Relaxed structures from a DFT study of Si substituting for Ti at the metastable form of the coincidence interface of C54 TiSi2(001) with N-terminated TiN(111)

They can include metastable forms and reference structures, such as a clean host or a free molecule. Learned potentials proposed many of the starting structures, and made any amorphous part.

A slab (N76Si80Ti97, net moment 1.6 μB), relaxed in r2SCAN with the first 59 atoms held:
253
Lattice="11.873 4.1324 0 2.3153 12.3972 0 0 0 33.23" pbc="T T F"
Ti 6.681 12.847 12.448
Ti 1.513 0.639 12.522
Ti 5.979 2.877 12.541
Ti 7.616 5.262 12.514
Ti 4.733 5.464 12.549
Ti 12.098 7.407 12.549
Ti 9.21 7.651 12.517
Ti 6.356 7.856 12.505
Ti 3.435 8.077 12.505
Ti 7.928 10.238 12.548
Ti 5.11 10.427 12.481
Ti 3.102 3.053 12.57
Ti 10.534 5.026 12.566
Ti 1.791 5.681 12.616
Ti 10.799 10.035 12.579
Ti 2.23 10.663 12.608
Ti 12.423 12.433 12.615
Ti 9.538 12.677 12.582
Ti 11.206 15.053 12.567
N 4.486 2.087 13.59
N 1.609 2.26 13.645
N 10.602 6.675 13.614
N 7.726 6.929 13.596
N 1.984 7.333 13.628
N 6.113 4.529 13.705
N 6.452 9.472 13.668
N 5.291 12.108 13.702
N 9.004 4.4 13.827
N 9.258 9.31 13.815
N 3.703 9.65 13.781
N 10.833 11.763 13.75
N 7.948 11.984 13.769
N 2.391 12.278 13.806
N 9.711 14.342 13.759
N 12.093 9.033 13.856
N 12.606 14.183 13.867
N 3.217 4.712 14.22
N 4.814 7.095 14.188
Si 4.128 8.533 15.147
Ti 4.155 11.219 15.131
Si 6.618 12.36 15.052
Ti 9.077 11.016 15.167
Si 8.97 5.514 15.3
Ti 6.744 7.011 15.324
Ti 11.276 15.274 15.314
Si 1.839 1.852 15.378
Ti 4.311 2.91 15.352
Si 6.627 4.293 15.409
Si 4.253 5.746 15.351
Ti 11.431 7.12 15.373
Si 9.136 8.355 15.383
Si 6.536 9.832 15.397
Si 11.361 12.067 15.446
Si 13.204 13.62 15.448
Si 9.004 14.188 15.393
Si 11.645 4.557 15.455
Ti 1.834 7.019 15.526
Si 11.561 9.672 15.485
Si 1.997 4.238 15.583
N 4.492 2.131 6.512
N 1.606 2.35 6.519
N 8.991 4.295 6.523
N 6.107 4.516 6.523
N 3.222 4.738 6.53
N 10.604 6.695 6.522
N 7.722 6.906 6.512
N 4.834 7.121 6.518
N 1.954 7.342 6.543
N 12.217 9.093 6.538
N 9.342 9.304 6.518
N 6.455 9.517 6.503
N 3.566 9.732 6.517
N 10.96 11.694 6.539
N 8.079 11.915 6.509
N 5.188 12.133 6.5
N 2.306 12.348 6.519
N 12.568 14.083 6.536
N 9.697 14.304 6.526
Ti 2.987 1.402 7.331
Ti 11.981 5.747 7.349
Ti 9.1 5.964 7.343
Ti 6.218 6.186 7.342
Ti 7.836 8.576 7.332
Ti 4.951 8.792 7.333
Ti 9.45 10.969 7.347
Ti 6.569 11.188 7.317
Ti 3.688 11.401 7.332
Ti 8.185 13.583 7.337
Ti 7.484 3.576 7.351
Ti 4.6 3.795 7.351
Ti 1.721 4.011 7.361
Ti 3.334 6.402 7.363
Ti 10.717 8.356 7.354
Ti 2.071 9.008 7.37
Ti 12.33 10.752 7.383
Ti 11.067 13.358 7.368
Ti 12.682 15.75 7.355
N 1.493 0.676 8.874
N 5.998 2.849 8.875
N 3.105 3.077 8.881
N 10.494 5.024 8.886
N 7.62 5.236 8.88
N 4.72 5.457 8.894
N 1.838 5.677 8.906
N 12.101 7.426 8.885
N 9.222 7.637 8.881
N 6.335 7.842 8.867
N 3.452 8.063 8.886
N 10.834 10.031 8.91
N 7.962 10.245 8.867
N 5.07 10.464 8.858
N 2.19 10.673 8.89
N 12.447 12.419 8.912
N 9.579 12.639 8.891
N 6.693 12.863 8.865
N 11.199 15.027 8.9
Ti 4.495 2.157 10.019
Ti 1.605 2.349 10.042
Ti 9 4.295 10.035
Ti 10.609 6.686 10.037
Ti 7.711 6.892 10.024
Ti 4.83 7.115 10.024
Ti 9.339 9.3 10.03
Ti 6.451 9.513 10.016
Ti 3.571 9.724 10.036
Ti 8.079 11.912 10.008
Ti 5.183 12.124 9.985
Ti 9.697 14.315 10.037
Ti 6.108 4.52 10.07
Ti 3.228 4.74 10.069
Ti 1.955 7.326 10.095
Ti 12.222 9.089 10.065
Ti 10.96 11.697 10.091
Ti 2.312 12.333 10.059
Ti 12.584 14.077 10.069
N 6.578 11.177 11.228
N 2.993 1.411 11.26
N 7.504 3.576 11.299
N 4.599 3.806 11.309
N 1.727 4.014 11.32
N 12.001 5.738 11.29
N 9.12 5.966 11.294
N 6.207 6.177 11.291
N 3.331 6.391 11.328
N 10.719 8.375 11.299
N 7.827 8.576 11.267
N 4.96 8.772 11.256
N 2.069 9.005 11.328
N 9.433 10.984 11.323
N 3.706 11.385 11.295
N 11.064 13.375 11.332
N 8.193 13.595 11.264
N 12.706 15.745 11.328
N 12.322 10.753 11.353
Ti 3.022 9.073 17.385
Ti 7.817 9.073 17.427
Si 7.786 11.81 17.412
Ti 10.166 13.198 17.447
Ti 5.477 13.253 17.367
Ti 5.462 4.985 17.482
Ti 10.212 4.952 17.467
Si 7.91 6.37 17.544
Si 5.428 7.723 17.476
Si 10.207 10.432 17.54
Si 5.448 10.583 17.464
Si 2.998 11.789 17.472
Si 12.575 14.679 17.534
Si 5.509 2.242 17.58
Si 0.787 2.267 17.621
Si 7.789 3.535 17.55
Si 3.119 3.588 17.591
Si 3.148 6.336 17.558
Si 10.187 7.662 17.588
Ti 12.63 9.089 17.651
Si 12.51 11.768 17.697
Si 3.13 2.187 19.635
Si 5.514 6.38 19.602
Si 3.018 7.741 19.614
Si 7.845 7.702 19.618
Ti 5.436 9.125 19.583
Si 3.088 10.491 19.609
Si 7.88 10.494 19.562
Si 5.37 11.861 19.576
Ti 7.811 13.197 19.642
Ti 0.725 0.797 19.663
Si 0.697 3.542 19.746
Si 5.462 3.56 19.672
Si 10.152 3.577 19.67
Ti 3.113 4.974 19.689
Ti 7.858 4.954 19.667
Si 10.269 6.334 19.662
Ti 10.217 9.08 19.711
Si 10.151 11.807 19.656
Ti 12.541 13.249 19.696
Si 10.214 14.607 19.679
Si 12.594 10.486 19.756
Ti 4.263 7.035 21.699
Si 6.66 8.413 21.678
Si 4.217 9.813 21.736
Ti 6.609 11.129 21.664
Si 4.274 1.529 21.765
Ti 1.954 2.876 21.825
Si 4.321 4.273 21.812
Si 9.088 4.312 21.835
Si 6.6 5.624 21.756
Si 11.385 5.627 21.83
Si 1.89 5.674 21.812
Ti 9.036 7.029 21.782
Si 1.902 8.424 21.831
Si 8.966 9.75 21.845
Si 4.267 12.547 21.823
Si 9.033 12.542 21.833
Ti 13.74 15.303 21.782
Ti 6.67 2.888 21.853
Si 11.421 8.435 21.878
Ti 11.35 11.135 21.863
Si 11.304 13.837 21.868
Si 4.271 8.417 23.722
Si 6.551 12.392 23.718
Si 4.349 5.703 23.812
Ti 6.584 7.095 23.828
Si 6.74 9.71 23.819
Si 11.447 4.296 23.948
Si 1.851 4.383 23.868
Si 6.885 4.506 23.939
Si 8.88 8.413 23.904
Si 13.681 14 23.889
Si 1.991 1.43 24.001
Ti 4.25 3.013 24.034
Ti 11.549 7.026 24
Ti 1.972 7.053 24.014
Ti 4.271 11.155 24.017
Si 11.557 12.376 24.031
Si 8.573 13.735 23.993
Ti 11.348 15.243 23.991
Si 9.022 5.795 24.108
Si 11.586 9.712 24.078
Ti 8.915 11.121 24.069
Si 3.11 8.898 25.703
Si 10.016 12.944 25.711
Si 3.042 5.265 25.834
Si 5.577 8.605 25.79
Si 10.149 8.925 25.774
Ti 6.764 2.95 25.864
Ti 5.647 5.449 25.929
Si 6.437 10.891 25.882
Ti 6.171 13.424 25.877
Si 2.127 2.982 25.979
Si 10.272 3.752 26.006
Ti 12.499 13.61 26.03
Ti 0.562 0.994 26.078
Si 10.195 6.449 26.06
Si 4.473 3.361 26.753

A slab (N76Si81Ti96, net moment 0.4 μB), relaxed in r2SCAN with the first 59 atoms held:
253
Lattice="11.873 4.1324 0 2.3153 12.3972 0 0 0 33.23" pbc="T T F"
Ti 6.681 12.847 12.448
Ti 1.513 0.639 12.522
Ti 5.979 2.877 12.541
Ti 7.616 5.262 12.514
Ti 4.733 5.464 12.549
Ti 12.098 7.407 12.549
Ti 9.21 7.651 12.517
Ti 6.356 7.856 12.505
Ti 3.435 8.077 12.505
Ti 7.928 10.238 12.548
Ti 5.11 10.427 12.481
Ti 3.102 3.053 12.57
Ti 10.534 5.026 12.566
Ti 1.791 5.681 12.616
Ti 10.799 10.035 12.579
Ti 2.23 10.663 12.608
Ti 12.423 12.433 12.615
Ti 9.538 12.677 12.582
Ti 11.206 15.053 12.567
N 4.486 2.087 13.59
N 1.609 2.26 13.645
N 10.602 6.675 13.614
N 7.726 6.929 13.596
N 1.984 7.333 13.628
N 6.113 4.529 13.705
N 6.452 9.472 13.668
N 5.291 12.108 13.702
N 9.004 4.4 13.827
N 9.258 9.31 13.815
N 3.703 9.65 13.781
N 10.833 11.763 13.75
N 7.948 11.984 13.769
N 2.391 12.278 13.806
N 9.711 14.342 13.759
N 12.093 9.033 13.856
N 12.606 14.183 13.867
N 3.217 4.712 14.22
N 4.814 7.095 14.188
Si 4.128 8.533 15.147
Ti 4.155 11.219 15.131
Si 6.618 12.36 15.052
Ti 9.077 11.016 15.167
Si 8.97 5.514 15.3
Ti 6.744 7.011 15.324
Ti 11.276 15.274 15.314
Si 1.839 1.852 15.378
Ti 4.311 2.91 15.352
Si 6.627 4.293 15.409
Si 4.253 5.746 15.351
Ti 11.431 7.12 15.373
Si 9.136 8.355 15.383
Si 6.536 9.832 15.397
Si 11.361 12.067 15.446
Si 13.204 13.62 15.448
Si 9.004 14.188 15.393
Si 11.645 4.557 15.455
Ti 1.834 7.019 15.526
Si 11.561 9.672 15.485
Si 1.997 4.238 15.583
N 4.492 2.131 6.512
N 1.606 2.35 6.52
N 8.991 4.295 6.523
N 6.107 4.516 6.523
N 3.222 4.738 6.53
N 10.604 6.695 6.522
N 7.722 6.906 6.512
N 4.834 7.121 6.518
N 1.954 7.342 6.543
N 12.217 9.093 6.538
N 9.342 9.304 6.518
N 6.456 9.517 6.503
N 3.566 9.732 6.517
N 10.96 11.694 6.539
N 8.079 11.915 6.509
N 5.188 12.133 6.5
N 2.306 12.348 6.519
N 12.568 14.083 6.536
N 9.697 14.304 6.526
Ti 2.987 1.401 7.331
Ti 11.981 5.747 7.349
Ti 9.1 5.964 7.343
Ti 6.218 6.186 7.342
Ti 7.836 8.576 7.332
Ti 4.951 8.792 7.333
Ti 9.45 10.969 7.347
Ti 6.569 11.188 7.317
Ti 3.688 11.401 7.332
Ti 8.185 13.583 7.337
Ti 7.484 3.576 7.351
Ti 4.6 3.795 7.351
Ti 1.721 4.011 7.361
Ti 3.334 6.402 7.363
Ti 10.717 8.356 7.354
Ti 2.071 9.008 7.37
Ti 12.329 10.752 7.383
Ti 11.067 13.358 7.368
Ti 12.682 15.75 7.355
N 1.493 0.676 8.874
N 5.998 2.849 8.876
N 3.106 3.077 8.881
N 10.495 5.024 8.886
N 7.62 5.236 8.879
N 4.72 5.457 8.894
N 1.838 5.677 8.906
N 12.101 7.426 8.886
N 9.222 7.637 8.881
N 6.335 7.842 8.867
N 3.453 8.063 8.886
N 10.834 10.031 8.911
N 7.962 10.245 8.868
N 5.069 10.464 8.857
N 2.19 10.673 8.89
N 12.447 12.419 8.912
N 9.58 12.639 8.891
N 6.693 12.862 8.865
N 11.199 15.027 8.9
Ti 4.495 2.158 10.019
Ti 1.605 2.348 10.042
Ti 9 4.295 10.035
Ti 10.61 6.686 10.038
Ti 7.711 6.893 10.024
Ti 4.83 7.116 10.024
Ti 9.339 9.3 10.03
Ti 6.451 9.513 10.017
Ti 3.571 9.724 10.035
Ti 8.079 11.912 10.007
Ti 5.183 12.124 9.986
Ti 9.698 14.315 10.037
Ti 6.108 4.52 10.07
Ti 3.228 4.74 10.069
Ti 1.955 7.326 10.096
Ti 12.222 9.089 10.064
Ti 10.96 11.697 10.091
Ti 2.311 12.333 10.059
Ti 12.584 14.076 10.069
N 6.578 11.177 11.229
N 2.993 1.411 11.26
N 7.504 3.576 11.299
N 4.599 3.806 11.309
N 1.727 4.014 11.32
N 12.001 5.738 11.29
N 9.12 5.966 11.294
N 6.206 6.178 11.291
N 3.331 6.391 11.328
N 10.719 8.375 11.299
N 7.827 8.576 11.268
N 4.96 8.772 11.255
N 2.069 9.005 11.328
N 9.433 10.984 11.322
N 3.706 11.385 11.295
N 11.063 13.375 11.332
N 8.192 13.595 11.264
N 12.706 15.745 11.328
N 12.322 10.753 11.353
Ti 3.025 9.073 17.389
Ti 7.818 9.077 17.433
Si 7.784 11.809 17.419
Ti 5.478 13.25 17.38
Ti 10.167 13.196 17.426
Si 7.787 3.542 17.537
Ti 5.462 4.99 17.475
Ti 10.213 4.956 17.468
Si 7.914 6.375 17.547
Si 5.427 7.725 17.486
Si 10.208 10.432 17.537
Si 5.457 10.582 17.479
Si 3.006 11.793 17.481
Si 12.571 14.678 17.523
Si 5.506 2.235 17.573
Si 0.785 2.258 17.623
Si 3.119 3.588 17.592
Si 3.152 6.335 17.554
Si 10.183 7.663 17.587
Ti 12.63 9.087 17.645
Si 12.51 11.763 17.691
Si 3.127 2.187 19.64
Si 5.447 3.573 19.642
Si 5.518 6.378 19.61
Si 3.027 7.736 19.616
Si 7.826 7.706 19.63
Ti 5.445 9.121 19.606
Si 3.115 10.479 19.613
Si 7.868 10.493 19.596
Si 10.142 11.821 19.642
Si 5.388 11.853 19.605
Ti 7.807 13.202 19.648
Si 10.217 14.59 19.621
Ti 0.729 0.795 19.686
Si 0.69 3.546 19.727
Si 10.179 3.585 19.655
Ti 3.103 4.974 19.691
Ti 7.839 4.954 19.665
Si 10.256 6.33 19.669
Ti 10.213 9.085 19.703
Si 12.604 10.484 19.746
Ti 12.558 13.252 19.674
Ti 4.261 7.022 21.698
Si 6.677 8.415 21.72
Ti 6.638 11.168 21.74
Ti 13.749 15.28 21.749
Si 4.27 1.53 21.778
Ti 1.921 2.883 21.801
Ti 6.68 2.906 21.752
Si 4.316 4.241 21.797
Si 9.057 4.262 21.772
Si 1.884 5.649 21.835
Si 11.404 5.633 21.838
Si 6.611 5.651 21.792
Ti 9.044 7.059 21.792
Si 1.94 8.441 21.822
Si 4.248 9.81 21.78
Si 8.97 9.789 21.819
Ti 11.352 11.148 21.814
Si 4.282 12.535 21.849
Si 9.062 12.566 21.833
Si 11.305 13.87 21.809
Si 11.402 8.423 21.859
Si 4.3 8.366 23.744
Si 4.317 5.655 23.785
Si 6.787 9.734 23.829
Si 1.981 1.53 23.925
Si 11.398 4.22 23.878
Si 1.769 4.301 23.883
Si 9.073 5.648 23.852
Ti 6.631 7.072 23.949
Si 8.907 8.445 23.944
Si 11.579 9.742 23.943
Si 11.642 12.53 23.909
Si 6.706 12.58 23.867
Si 13.639 13.969 23.945
Ti 11.33 15.3 23.948
Ti 4.271 2.942 24.031
Si 6.64 4.292 23.956
Ti 11.386 6.993 24.034
Ti 2.01 7.051 24.021
Ti 4.309 11.134 24.046
Si 8.83 14.031 23.985
Ti 9 11.166 24.071
Si 2.954 4.881 25.738
Si 3.063 8.987 25.677
Si 10.244 13.135 25.679
Si 0.77 0.689 25.795
Si 5.533 8.875 25.76
Si 10.128 9.414 25.768
Si 7.785 5.64 25.915
Si 6.638 11.038 25.867
Ti 10.073 4.682 26.009
Ti 5.385 5.406 25.954
Ti 5.608 13.338 25.998
Si 9.691 7.171 26.059
Ti 6.939 3.098 26.183
Si 11.827 14.693 26.459
Si 4.369 3.179 26.702

A slab (N76Si80Ti97, net moment 2.8 μB), relaxed in r2SCAN with the first 59 atoms held:
253
Lattice="11.873 4.1324 0 2.3153 12.3972 0 0 0 33.23" pbc="T T F"
Ti 6.681 12.847 12.448
Ti 1.513 0.639 12.522
Ti 5.979 2.877 12.541
Ti 7.616 5.262 12.514
Ti 4.733 5.464 12.549
Ti 12.098 7.407 12.549
Ti 9.21 7.651 12.517
Ti 6.356 7.856 12.505
Ti 3.435 8.077 12.505
Ti 7.928 10.238 12.548
Ti 5.11 10.427 12.481
Ti 3.102 3.053 12.57
Ti 10.534 5.026 12.566
Ti 1.791 5.681 12.616
Ti 10.799 10.035 12.579
Ti 2.23 10.663 12.608
Ti 12.423 12.433 12.615
Ti 9.538 12.677 12.582
Ti 11.206 15.053 12.567
N 4.486 2.087 13.59
N 1.609 2.26 13.645
N 10.602 6.675 13.614
N 7.726 6.929 13.596
N 1.984 7.333 13.628
N 6.113 4.529 13.705
N 6.452 9.472 13.668
N 5.291 12.108 13.702
N 9.004 4.4 13.827
N 9.258 9.31 13.815
N 3.703 9.65 13.781
N 10.833 11.763 13.75
N 7.948 11.984 13.769
N 2.391 12.278 13.806
N 9.711 14.342 13.759
N 12.093 9.033 13.856
N 12.606 14.183 13.867
N 3.217 4.712 14.22
N 4.814 7.095 14.188
Si 4.128 8.533 15.147
Ti 4.155 11.219 15.131
Si 6.618 12.36 15.052
Ti 9.077 11.016 15.167
Si 8.97 5.514 15.3
Ti 6.744 7.011 15.324
Ti 11.276 15.274 15.314
Si 1.839 1.852 15.378
Ti 4.311 2.91 15.352
Si 6.627 4.293 15.409
Si 4.253 5.746 15.351
Ti 11.431 7.12 15.373
Si 9.136 8.355 15.383
Si 6.536 9.832 15.397
Si 11.361 12.067 15.446
Si 13.204 13.62 15.448
Si 9.004 14.188 15.393
Si 11.645 4.557 15.455
Ti 1.834 7.019 15.526
Si 11.561 9.672 15.485
Si 1.997 4.238 15.583
N 4.492 2.131 6.512
N 1.606 2.35 6.52
N 8.991 4.295 6.523
N 6.107 4.516 6.523
N 3.222 4.738 6.531
N 10.604 6.695 6.522
N 7.722 6.906 6.512
N 4.834 7.121 6.518
N 1.954 7.342 6.543
N 12.217 9.093 6.538
N 9.342 9.304 6.518
N 6.455 9.517 6.503
N 3.566 9.732 6.517
N 10.96 11.694 6.539
N 8.079 11.915 6.509
N 5.188 12.133 6.5
N 2.306 12.348 6.519
N 12.568 14.083 6.536
N 9.697 14.304 6.526
Ti 2.987 1.402 7.331
Ti 11.981 5.747 7.349
Ti 9.1 5.964 7.343
Ti 6.218 6.186 7.342
Ti 7.836 8.576 7.332
Ti 4.951 8.792 7.333
Ti 9.45 10.969 7.347
Ti 6.569 11.188 7.318
Ti 3.688 11.401 7.332
Ti 8.185 13.583 7.337
Ti 7.483 3.576 7.351
Ti 4.6 3.795 7.351
Ti 1.721 4.011 7.361
Ti 3.334 6.403 7.364
Ti 10.717 8.356 7.354
Ti 2.071 9.008 7.37
Ti 12.329 10.752 7.383
Ti 11.067 13.358 7.368
Ti 12.682 15.75 7.355
N 1.493 0.676 8.874
N 5.998 2.849 8.876
N 3.105 3.077 8.881
N 10.495 5.024 8.886
N 7.62 5.236 8.879
N 4.72 5.457 8.894
N 1.838 5.677 8.906
N 12.101 7.426 8.886
N 9.222 7.637 8.881
N 6.335 7.842 8.867
N 3.452 8.063 8.886
N 10.834 10.031 8.911
N 7.962 10.245 8.867
N 5.07 10.464 8.857
N 2.19 10.673 8.89
N 12.447 12.419 8.912
N 9.579 12.639 8.891
N 6.693 12.862 8.865
N 11.199 15.027 8.9
Ti 4.495 2.157 10.019
Ti 1.605 2.348 10.042
Ti 9 4.295 10.035
Ti 10.61 6.686 10.038
Ti 7.712 6.893 10.024
Ti 4.83 7.116 10.024
Ti 9.339 9.3 10.03
Ti 6.451 9.513 10.017
Ti 3.571 9.724 10.036
Ti 8.079 11.912 10.008
Ti 5.183 12.124 9.986
Ti 9.697 14.315 10.037
Ti 6.108 4.52 10.07
Ti 3.228 4.74 10.069
Ti 1.956 7.326 10.096
Ti 12.222 9.088 10.064
Ti 10.96 11.697 10.091
Ti 2.311 12.333 10.059
Ti 12.584 14.076 10.069
N 6.578 11.177 11.229
N 2.993 1.411 11.26
N 7.504 3.576 11.299
N 4.599 3.806 11.309
N 1.728 4.014 11.32
N 12.001 5.738 11.29
N 9.12 5.966 11.294
N 6.206 6.178 11.291
N 3.331 6.391 11.328
N 10.719 8.376 11.299
N 7.827 8.576 11.268
N 4.96 8.772 11.256
N 2.068 9.005 11.328
N 9.433 10.984 11.323
N 3.706 11.385 11.295
N 11.063 13.375 11.332
N 8.192 13.595 11.264
N 12.706 15.745 11.328
N 12.322 10.753 11.353
Ti 3.025 9.071 17.384
Ti 7.819 9.076 17.434
Si 7.785 11.81 17.419
Ti 10.167 13.197 17.433
Ti 5.478 13.251 17.378
Si 7.785 3.541 17.54
Ti 5.462 4.99 17.477
Ti 10.214 4.956 17.464
Si 7.914 6.373 17.547
Si 5.429 7.722 17.486
Si 10.209 10.431 17.539
Si 5.456 10.582 17.476
Si 3.005 11.794 17.475
Si 12.572 14.678 17.524
Si 5.507 2.239 17.574
Si 0.787 2.263 17.622
Si 3.119 3.591 17.592
Si 3.15 6.335 17.555
Si 10.183 7.664 17.587
Ti 12.629 9.09 17.648
Si 12.511 11.764 17.696
Si 3.129 2.189 19.64
Si 5.444 3.572 19.648
Si 10.162 3.587 19.646
Si 5.516 6.378 19.612
Si 3.029 7.737 19.612
Si 7.826 7.702 19.629
Ti 5.448 9.119 19.604
Si 3.115 10.479 19.595
Si 7.873 10.493 19.594
Si 10.147 11.814 19.647
Si 5.391 11.855 19.598
Ti 7.811 13.205 19.648
Si 10.219 14.594 19.636
Ti 0.728 0.796 19.678
Si 0.689 3.548 19.73
Ti 3.102 4.977 19.695
Ti 7.84 4.952 19.669
Si 10.257 6.329 19.667
Ti 10.212 9.081 19.706
Ti 12.554 13.254 19.683
Si 12.6 10.485 19.757
Ti 4.255 7.021 21.704
Si 6.673 8.403 21.723
Ti 6.626 11.153 21.73
Ti 13.757 15.295 21.715
Si 4.274 1.533 21.775
Ti 1.93 2.887 21.803
Ti 6.678 2.899 21.763
Si 4.318 4.247 21.806
Si 9.062 4.259 21.78
Si 1.882 5.647 21.842
Si 6.617 5.647 21.791
Si 11.408 5.632 21.834
Ti 9.044 7.048 21.791
Si 1.917 8.421 21.816
Si 4.247 9.81 21.761
Si 8.964 9.776 21.821
Ti 11.353 11.159 21.843
Si 4.287 12.547 21.835
Si 9.059 12.564 21.817
Si 11.402 8.427 21.868
Si 11.321 13.876 21.851
Si 4.311 8.378 23.74
Si 4.3 5.664 23.8
Si 6.789 9.719 23.826
Si 6.672 12.545 23.849
Si 13.694 14.008 23.83
Si 1.994 1.53 23.926
Si 11.426 4.194 23.868
Si 1.772 4.3 23.889
Si 6.615 4.315 23.938
Si 9.102 5.655 23.855
Si 8.909 8.425 23.947
Ti 4.277 2.943 24.039
Ti 11.396 6.989 24.035
Ti 1.998 7.054 24.028
Ti 6.633 7.051 23.956
Si 11.588 9.736 23.971
Ti 4.335 11.141 24.021
Ti 8.983 11.153 24.049
Si 11.609 12.447 24.015
Si 8.77 13.938 23.954
Ti 11.36 15.288 23.996
Si 2.949 4.908 25.744
Si 3.108 8.995 25.674
Si 10.095 13.043 25.688
Si 0.798 0.675 25.8
Si 5.566 8.839 25.78
Si 10.113 9.388 25.774
Si 7.804 5.517 25.898
Si 6.679 11.024 25.862
Ti 10.13 4.65 25.982
Ti 5.39 5.391 25.965
Ti 5.632 13.326 26.001
Ti 12.53 13.88 26.012
Ti 6.845 3.014 26.096
Si 9.708 7.124 26.074
Si 4.346 3.18 26.717
